Relaxed structures from a DFT study of interstitial Cu at the perfect screw dislocation in Ge (Fd-3m)

They can include metastable forms and reference structures, such as a clean host or a free molecule. Learned potentials proposed many of the starting structures, and made any amorphous part.

The defect in the dipole's cell (CuGe576, charge -1), relaxed in r2SCAN:
577
Lattice="21.2816 -19.7002 2.0054 20.7081 19.7002 -2.014 0 0 16.0607" pbc="T T T"
Ge 30.18 10.224 -0.926
Ge 13.865 6.896 -0.669
Ge 27.84 7.022 -0.72
Ge 13.869 9.353 -0.743
Ge 27.836 9.474 -0.731
Ge 16.191 10.185 -0.605
Ge 23.168 10.285 -0.551
Ge 16.194 12.64 -0.593
Ge 25.48 13.596 -0.593
Ge 18.55 6.129 -0.49
Ge 25.527 6.187 -0.522
Ge 20.863 6.977 -0.467
Ge 20.852 9.437 -0.523
Ge 23.162 12.747 -0.515
Ge 18.504 13.494 -0.497
Ge 25.564 3.729 -0.364
Ge 18.486 15.952 -0.381
Ge 23.248 2.885 -0.286
Ge 18.579 3.671 -0.339
Ge 20.79 16.813 -0.341
Ge 20.732 19.268 -0.098
Ge 14.192 -0.484 0.049
Ge 16.45 0.37 -0.033
Ge 5.842 0.475 0.073
Ge 30.117 0.561 0.31
Ge 36.13 3.564 0.262
Ge 25.762 -3.667 0.403
Ge 14.116 -2.949 0.377
Ge 5.718 2.921 0.354
Ge 28.081 -2.821 0.539
Ge 33.91 2.554 0.472
Ge 8.05 3.667 0.615
Ge 11.836 -3.884 0.676
Ge 8.045 6.145 0.721
Ge 11.824 -6.305 0.765
Ge 30.459 -6.983 0.85
Ge 31.366 6.881 1.034
Ge 10.357 9.413 0.996
Ge 31.37 9.374 1.033
Ge 9.475 -7.004 1.126
Ge 10.359 6.947 1.081
Ge 32.777 -6.19 1.191
Ge 12.694 10.184 1.218
Ge 32.788 -3.718 1.268
Ge 28.987 6.277 1.293
Ge 26.67 10.292 1.316
Ge 7.06 -2.764 1.443
Ge 12.754 2.792 1.4
Ge 29.057 3.861 1.4
Ge 15.049 6.099 1.39
Ge 17.362 9.389 1.427
Ge 24.344 9.469 1.439
Ge 26.67 12.761 1.36
Ge 15.025 13.441 1.404
Ge 35.158 -3.073 1.465
Ge 15.07 3.638 1.548
Ge 22.038 6.16 1.548
Ge 17.37 6.932 1.489
Ge 24.353 7.008 1.485
Ge 19.677 10.235 1.481
Ge 19.669 12.693 1.511
Ge 21.98 13.542 1.514
Ge 4.748 -3.637 1.559
Ge 35.084 -0.664 1.644
Ge 26.755 2.912 1.647
Ge 21.952 15.999 1.643
Ge 10.757 -0.57 1.671
Ge 19.754 2.845 1.701
Ge 22.055 3.699 1.687
Ge 37.34 0.332 1.899
Ge 26.662 0.446 1.932
Ge 17.543 -0.465 2.036
Ge 24.396 -0.403 2.004
Ge 2.301 0.435 1.962
Ge 12.975 0.365 1.962
Ge 19.844 0.391 1.984
Ge 6.976 -0.333 2.106
Ge 20.068 -16.854 2.219
Ge 37.308 2.796 2.234
Ge 22.364 -15.992 2.261
Ge 22.245 -3.708 2.301
Ge 17.596 -2.923 2.278
Ge 24.552 -2.852 2.345
Ge 22.318 -13.535 2.421
Ge 19.954 -7.015 2.438
Ge 22.27 -6.166 2.445
Ge 15.288 -3.769 2.386
Ge 4.552 3.739 2.369
Ge 17.635 -12.793 2.482
Ge 24.632 -12.692 2.499
Ge 17.64 -10.328 2.535
Ge 24.632 -10.232 2.536
Ge 19.958 -9.476 2.482
Ge 15.298 -6.228 2.53
Ge 15.316 -13.667 2.581
Ge 26.955 -6.93 2.609
Ge 10.625 -2.892 2.618
Ge 26.948 -9.387 2.674
Ge 29.31 -3.66 2.669
Cu 33.563 2.402 2.744
Ge 12.981 -9.517 2.762
Ge 12.984 -7.062 2.759
Ge 29.291 -6.133 2.794
Ge 9.203 3.006 2.752
Ge 9.107 0.597 3.04
Ge 30.121 0.624 2.956
Ge 32.484 6.196 3.117
Ge 30.158 10.294 3.057
Ge 33.98 -7.064 3.204
Ge 8.291 -6.115 3.181
Ge 11.549 6.109 3.161
Ge 8.311 -3.644 3.286
Ge 31.628 -2.907 3.291
Ge 11.554 3.638 3.308
Ge 13.864 9.391 3.281
Ge 27.833 9.491 3.309
Ge 13.872 6.925 3.355
Ge 27.828 7.032 3.351
Ge 16.192 10.198 3.419
Ge 16.186 12.654 3.436
Ge 25.482 13.579 3.404
Ge 36.306 -3.814 3.511
Ge 30.039 3.014 3.473
Ge 18.547 6.117 3.521
Ge 25.511 6.197 3.496
Ge 20.861 6.967 3.541
Ge 20.853 9.426 3.488
Ge 23.17 10.273 3.458
Ge 23.165 12.733 3.493
Ge 18.499 13.503 3.524
Ge 38.601 -2.933 3.646
Ge 3.546 -2.838 3.624
Ge 16.264 2.809 3.614
Ge 25.517 3.737 3.616
Ge 18.476 15.963 3.644
Ge 34.065 0.202 3.699
Ge 23.219 2.883 3.714
Ge 18.575 3.659 3.67
Ge 20.781 16.818 3.684
Ge 38.56 -0.473 3.869
Ge 27.994 -0.338 3.889
Ge 40.856 0.387 3.946
Ge 3.384 -0.393 3.965
Ge 21.01 -0.433 4.022
Ge 16.313 0.363 3.988
Ge 23.292 0.429 3.995
Ge 32.238 3.913 4.006
Ge 20.703 19.272 3.953
Ge 13.994 -0.497 4.098
Ge 5.64 0.461 4.055
Ge 23.535 -16.812 4.246
Ge 31.814 -0.588 4.21
Ge 18.897 -16.052 4.264
Ge 18.766 -3.744 4.302
Ge 21.073 -2.889 4.276
Ge 36.134 3.597 4.306
Ge 21.143 -12.732 4.443
Ge 18.787 -6.204 4.439
Ge 25.754 -3.645 4.418
Ge 14.115 -2.944 4.389
Ge 5.716 2.923 4.375
Ge 18.829 -13.591 4.457
Ge 25.807 -13.506 4.509
Ge 21.139 -10.271 4.49
Ge 23.458 -9.425 4.528
Ge 16.472 -7.048 4.524
Ge 23.455 -6.962 4.478
Ge 28.072 -2.78 4.532
Ge 16.468 -9.511 4.563
Ge 25.775 -6.114 4.571
Ge 11.78 -3.689 4.648
Ge 14.133 -12.826 4.673
Ge 28.128 -12.691 4.684
Ge 14.15 -10.36 4.719
Ge 28.128 -10.234 4.698
Ge 7.995 3.857 4.673
Ge 11.777 -6.166 4.761
Ge 8.001 6.277 4.752
Ge 30.464 -6.989 4.872
Ge 30.456 -9.45 4.95
Ge 34.067 2.416 5.05
Ge 10.364 9.425 5.012
Ge 9.455 -6.946 5.126
Ge 10.356 6.964 5.089
Ge 31.278 7.161 5.067
Ge 31.302 9.575 5.063
Ge 32.818 -6.298 5.195
Ge 32.831 -3.877 5.251
Ge 29.001 6.189 5.332
Ge 12.693 10.208 5.262
Ge 26.65 10.325 5.332
Ge 7.075 -2.812 5.42
Ge 12.767 2.753 5.446
Ge 15.051 6.081 5.403
Ge 17.367 9.38 5.439
Ge 26.653 12.779 5.382
Ge 15.017 13.475 5.433
Ge 35.132 -2.99 5.504
Ge 28.824 3.703 5.484
Ge 17.373 6.92 5.503
Ge 24.338 7.009 5.504
Ge 24.34 9.469 5.457
Ge 19.684 10.23 5.493
Ge 19.678 12.691 5.52
Ge 21.994 13.542 5.523
Ge 4.758 -3.661 5.557
Ge 15.082 3.614 5.566
Ge 22.027 6.163 5.564
Ge 35.213 -0.532 5.746
Ge 9.078 0.548 5.68
Ge 19.751 2.847 5.714
Ge 26.558 2.912 5.689
Ge 22.052 3.705 5.702
Ge 21.969 16.002 5.65
Ge 37.458 0.368 5.925
Ge 26.824 0.467 5.913
Ge 17.542 -0.464 6
Ge 6.861 -0.385 5.968
Ge 24.51 -0.402 6.012
Ge 2.294 0.431 6.035
Ge 19.825 0.393 5.971
Ge 12.859 0.32 6.127
Ge 20.073 -16.857 6.239
Ge 22.37 -16.001 6.278
Ge 22.249 -3.701 6.32
Ge 17.592 -2.917 6.283
Ge 37.34 2.828 6.266
Ge 22.328 -13.541 6.434
Ge 15.288 -3.763 6.402
Ge 24.56 -2.847 6.37
Ge 4.546 3.738 6.384
Ge 17.642 -12.783 6.498
Ge 24.642 -12.695 6.514
Ge 19.963 -9.468 6.499
Ge 19.959 -7.008 6.457
Ge 15.303 -6.218 6.534
Ge 22.275 -6.16 6.462
Ge 15.323 -13.639 6.62
Ge 17.646 -10.318 6.551
Ge 24.634 -10.236 6.55
Ge 26.954 -6.951 6.618
Ge 9.208 2.872 6.618
Ge 12.964 -9.48 6.745
Ge 26.959 -9.418 6.682
Ge 12.979 -7.024 6.719
Ge 29.28 -3.653 6.66
Ge 32.195 3.942 6.653
Ge 29.277 -6.127 6.804
Ge 10.629 -3.021 6.783
Ge 31.728 -0.569 6.843
Ge 32.45 6.336 7.013
Ge 10.729 -0.612 7.061
Ge 30.133 10.338 7.126
Ge 8.272 -6.113 7.211
Ge 31.631 -2.984 7.168
Ge 11.53 6.103 7.167
Ge 33.974 -7.034 7.268
Ge 8.275 -3.647 7.335
Ge 11.517 3.63 7.29
Ge 27.801 7.06 7.323
Ge 13.872 9.355 7.286
Ge 27.814 9.51 7.309
Ge 13.868 6.897 7.36
Ge 16.193 10.188 7.424
Ge 16.195 12.645 7.435
Ge 25.487 13.593 7.436
Ge 36.282 -3.766 7.535
Ge 30.052 2.966 7.478
Ge 18.556 6.123 7.54
Ge 25.497 6.202 7.514
Ge 20.859 9.433 7.507
Ge 23.174 10.282 7.478
Ge 23.169 12.743 7.514
Ge 18.506 13.497 7.531
Ge 3.573 -2.844 7.627
Ge 33.878 0.385 7.643
Ge 16.284 2.817 7.642
Ge 20.867 6.973 7.564
Ge 18.487 15.957 7.647
Ge 38.587 -2.919 7.673
Ge 18.589 3.668 7.692
Ge 25.457 3.745 7.692
Ge 20.793 16.812 7.688
Ge 23.177 2.885 7.754
Ge 38.529 -0.463 7.936
Ge 20.733 19.268 7.928
Ge 3.531 -0.395 7.985
Ge 20.983 -0.432 8.014
Ge 27.871 -0.366 8.042
Ge 16.455 0.372 7.997
Ge 23.281 0.427 7.968
Ge 40.815 0.395 7.992
Ge 14.197 -0.479 8.079
Ge 5.846 0.471 8.102
Ge 23.522 -16.811 8.279
Ge 18.924 -16.03 8.293
Ge 18.76 -3.733 8.314
Ge 21.066 -2.885 8.289
Ge 30.091 0.594 8.294
Ge 33.654 2.836 8.312
Ge 36.035 3.624 8.297
Ge 25.76 -3.662 8.435
Ge 14.12 -2.941 8.406
Ge 5.725 2.919 8.385
Ge 18.847 -13.574 8.467
Ge 25.81 -13.504 8.534
Ge 21.156 -12.724 8.452
Ge 21.146 -10.267 8.502
Ge 23.462 -9.423 8.543
Ge 16.469 -7.031 8.538
Ge 23.456 -6.964 8.493
Ge 18.784 -6.192 8.453
Ge 16.471 -9.489 8.571
Ge 25.776 -6.125 8.584
Ge 28.078 -2.806 8.573
Ge 8.055 3.668 8.645
Ge 14.125 -12.755 8.677
Ge 14.141 -10.292 8.723
Ge 28.127 -10.213 8.744
Ge 11.839 -3.87 8.707
Ge 28.123 -12.667 8.751
Ge 11.822 -6.287 8.797
Ge 8.047 6.147 8.751
Ge 30.463 -6.969 8.88
Ge 30.463 -9.438 8.966
Ge 10.36 9.417 9.024
Ge 10.361 6.949 9.109
Ge 31.305 7.083 9.08
Ge 31.33 9.519 9.078
Ge 9.453 -6.923 9.169
Ge 32.777 -6.157 9.22
Ge 12.696 10.192 9.242
Ge 32.774 -3.672 9.3
Ge 28.964 6.317 9.322
Ge 12.759 2.793 9.43
Ge 28.91 3.896 9.44
Ge 15.052 6.098 9.42
Ge 17.368 9.381 9.45
Ge 26.662 10.307 9.363
Ge 26.668 12.773 9.403
Ge 15.018 13.473 9.412
Ge 35.101 -2.898 9.522
Ge 7.069 -2.773 9.473
Ge 17.374 6.925 9.517
Ge 24.344 7.016 9.53
Ge 24.34 9.475 9.48
Ge 19.682 10.233 9.509
Ge 19.674 12.691 9.536
Ge 21.986 13.538 9.542
Ge 4.755 -3.64 9.588
Ge 15.076 3.637 9.578
Ge 22.034 6.162 9.588
Ge 10.761 -0.567 9.703
Ge 34.958 -0.427 9.749
Ge 19.746 2.846 9.748
Ge 26.658 2.93 9.683
Ge 22.041 3.702 9.746
Ge 21.959 15.996 9.669
Ge 37.297 0.373 9.94
Ge 24.383 -0.402 10.034
Ge 2.304 0.433 9.99
Ge 12.979 0.366 9.994
Ge 19.846 0.393 10.019
Ge 26.639 0.46 9.962
Ge 17.546 -0.462 10.069
Ge 6.982 -0.339 10.134
Ge 20.058 -16.85 10.277
Ge 22.359 -15.991 10.308
Ge 22.242 -3.705 10.332
Ge 17.599 -2.918 10.309
Ge 37.21 2.825 10.282
Ge 15.292 -3.759 10.416
Ge 24.548 -2.849 10.375
Ge 4.56 3.737 10.4
Ge 22.321 -13.533 10.453
Ge 17.65 -12.772 10.499
Ge 24.635 -12.69 10.53
Ge 19.963 -9.467 10.51
Ge 19.957 -7.008 10.467
Ge 22.271 -6.163 10.475
Ge 15.328 -13.614 10.602
Ge 17.645 -10.31 10.558
Ge 24.634 -10.23 10.567
Ge 26.957 -6.926 10.64
Ge 15.303 -6.214 10.559
Ge 32.521 3.667 10.629
Ge 26.951 -9.384 10.705
Ge 29.313 -3.652 10.703
Ge 10.627 -2.887 10.655
Ge 12.978 -9.485 10.794
Ge 12.989 -7.038 10.79
Ge 29.294 -6.127 10.826
Ge 9.207 3.006 10.781
Ge 32.526 6.122 10.935
Ge 30.105 0.616 10.955
Ge 9.109 0.598 11.07
Ge 30.158 10.305 11.14
Ge 33.98 -7.053 11.224
Ge 8.288 -6.096 11.244
Ge 11.549 6.109 11.189
Ge 8.312 -3.63 11.336
Ge 31.627 -2.886 11.339
Ge 30.197 3.025 11.302
Ge 11.556 3.639 11.336
Ge 13.864 9.391 11.305
Ge 13.872 6.926 11.381
Ge 27.828 7.041 11.39
Ge 27.83 9.5 11.354
Ge 16.194 10.194 11.43
Ge 16.19 12.648 11.433
Ge 25.479 13.582 11.445
Ge 36.291 -3.769 11.509
Ge 25.513 6.204 11.538
Ge 20.852 9.428 11.522
Ge 23.167 10.276 11.498
Ge 23.163 12.735 11.529
Ge 18.5 13.505 11.543
Ge 18.546 6.118 11.556
Ge 20.859 6.969 11.58
Ge 38.598 -2.919 11.665
Ge 3.552 -2.841 11.652
Ge 16.262 2.809 11.652
Ge 18.571 3.659 11.714
Ge 25.521 3.744 11.688
Ge 18.48 15.965 11.659
Ge 20.785 16.818 11.704
Ge 23.225 2.887 11.772
Ge 38.556 -0.458 11.883
Ge 27.984 -0.337 11.906
Ge 33.971 0.378 11.929
Ge 3.389 -0.397 11.99
Ge 16.314 0.363 12.021
Ge 23.296 0.431 12.034
Ge 40.855 0.393 11.964
Ge 20.711 19.272 11.969
Ge 13.995 -0.496 12.131
Ge 21.013 -0.43 12.058
Ge 5.646 0.455 12.083
Ge 23.544 -16.813 12.279
Ge 18.836 -16.036 12.295
Ge 18.768 -3.74 12.334
Ge 21.075 -2.885 12.309
Ge 31.763 -0.569 12.297
Ge 25.751 -3.645 12.447
Ge 14.117 -2.944 12.422
Ge 5.724 2.918 12.404
Ge 36.059 3.628 12.391
Ge 18.827 -13.575 12.481
Ge 25.809 -13.507 12.54
Ge 21.145 -12.729 12.471
Ge 21.138 -10.268 12.519
Ge 23.455 -6.961 12.508
Ge 18.791 -6.198 12.47
Ge 33.727 2.802 12.549
Ge 16.476 -9.498 12.587
Ge 23.458 -9.424 12.559
Ge 16.476 -7.038 12.553
Ge 25.775 -6.114 12.602
Ge 28.068 -2.779 12.558
Ge 14.151 -12.795 12.672
Ge 28.129 -12.691 12.714
Ge 14.16 -10.339 12.741
Ge 28.129 -10.234 12.728
Ge 11.783 -3.687 12.684
Ge 7.999 3.856 12.703
Ge 11.78 -6.164 12.801
Ge 8.001 6.275 12.783
Ge 30.467 -6.991 12.901
Ge 30.458 -9.452 12.979
Ge 31.363 6.939 13.033
Ge 10.363 9.421 13.041
Ge 10.355 6.961 13.118
Ge 31.354 9.41 13.062
Ge 9.458 -6.937 13.193
Ge 32.822 -6.302 13.221
Ge 32.837 -3.883 13.278
Ge 29.039 6.149 13.334
Ge 12.692 10.199 13.289
Ge 15.047 6.083 13.433
Ge 26.652 10.322 13.376
Ge 26.652 12.777 13.422
Ge 15.032 13.43 13.436
Ge 35.141 -2.995 13.521
Ge 7.075 -2.812 13.465
Ge 12.762 2.753 13.477
Ge 29.059 3.67 13.456
Ge 17.367 6.926 13.532
Ge 24.344 7.01 13.545
Ge 17.361 9.386 13.464
Ge 24.339 9.47 13.496
Ge 19.678 10.235 13.523
Ge 19.672 12.695 13.548
Ge 4.756 -3.659 13.594
Ge 15.075 3.616 13.598
Ge 22.032 6.164 13.601
Ge 21.987 13.546 13.554
Ge 9.077 0.547 13.711
Ge 26.724 2.918 13.684
Ge 21.963 16.006 13.68
Ge 35.244 -0.553 13.77
Ge 19.756 2.848 13.758
Ge 22.061 3.705 13.753
Ge 37.477 0.355 13.948
Ge 26.852 0.466 13.946
Ge 17.541 -0.466 14.034
Ge 6.86 -0.385 14.005
Ge 24.529 -0.395 14.045
Ge 19.825 0.393 14.007
Ge 2.3 0.431 14.056
Ge 20.06 -16.851 14.246
Ge 12.856 0.319 14.158
Ge 22.362 -15.999 14.295
Ge 17.591 -2.921 14.316
Ge 37.338 2.807 14.281
Ge 15.286 -3.771 14.436
Ge 22.253 -3.697 14.351
Ge 24.566 -2.843 14.401
Ge 4.546 3.736 14.406
Ge 22.325 -13.541 14.464
Ge 17.651 -12.769 14.521
Ge 24.639 -12.697 14.544
Ge 19.965 -9.464 14.529
Ge 19.961 -7.004 14.487
Ge 22.278 -6.157 14.493
Ge 15.332 -13.612 14.633
Ge 17.647 -10.308 14.579
Ge 24.631 -10.238 14.58
Ge 26.952 -6.957 14.647
Ge 15.301 -6.229 14.567
Ge 9.206 2.87 14.65
Ge 26.957 -9.423 14.712
Ge 29.281 -3.668 14.687
Ge 12.975 -9.507 14.775
Ge 12.978 -7.046 14.752
Ge 29.275 -6.139 14.833
Ge 10.627 -3.024 14.817
Ge 32.586 3.567 14.801
Ge 31.767 -0.614 14.945
Ge 32.542 6.052 14.969
Ge 10.727 -0.615 15.092
Ge 31.636 -3.025 15.205
Ge 11.527 6.103 15.198
Ge 33.977 -7.047 15.293
Ge 8.275 -6.12 15.267
Ge 11.513 3.63 15.322
Ge 8.275 -3.651 15.383
Ge 36.315 -3.831 15.519
Ge 30.252 2.891 15.483
Ge 38.599 -2.933 15.693
Ge 3.567 -2.841 15.659
Ge 33.982 0.24 15.697
Ge 16.276 2.816 15.672
Ge 38.56 -0.478 15.953
Ge 3.527 -0.393 16.015
Ge 20.992 -0.431 16.045
Ge 23.295 0.426 15.999
Ge 40.836 0.389 16.01
Ge 27.894 -0.384 16.075
Ge 23.523 -16.81 16.295
Ge 18.915 -16.034 16.293
Ge 18.761 -3.737 16.345
Ge 21.068 -2.885 16.32
Ge 18.835 -13.579 16.498
Ge 21.148 -12.729 16.484
Ge 21.141 -10.271 16.533
Ge 23.454 -6.968 16.524
Ge 18.781 -6.197 16.485
Ge 25.808 -13.507 16.563
Ge 16.47 -9.505 16.607
Ge 23.458 -9.427 16.573
Ge 16.466 -7.044 16.571
Ge 25.775 -6.13 16.614
Ge 14.146 -12.796 16.7
Ge 28.121 -12.672 16.781
Ge 14.143 -10.326 16.758
Ge 28.123 -10.219 16.774
Ge 30.459 -9.448 16.996
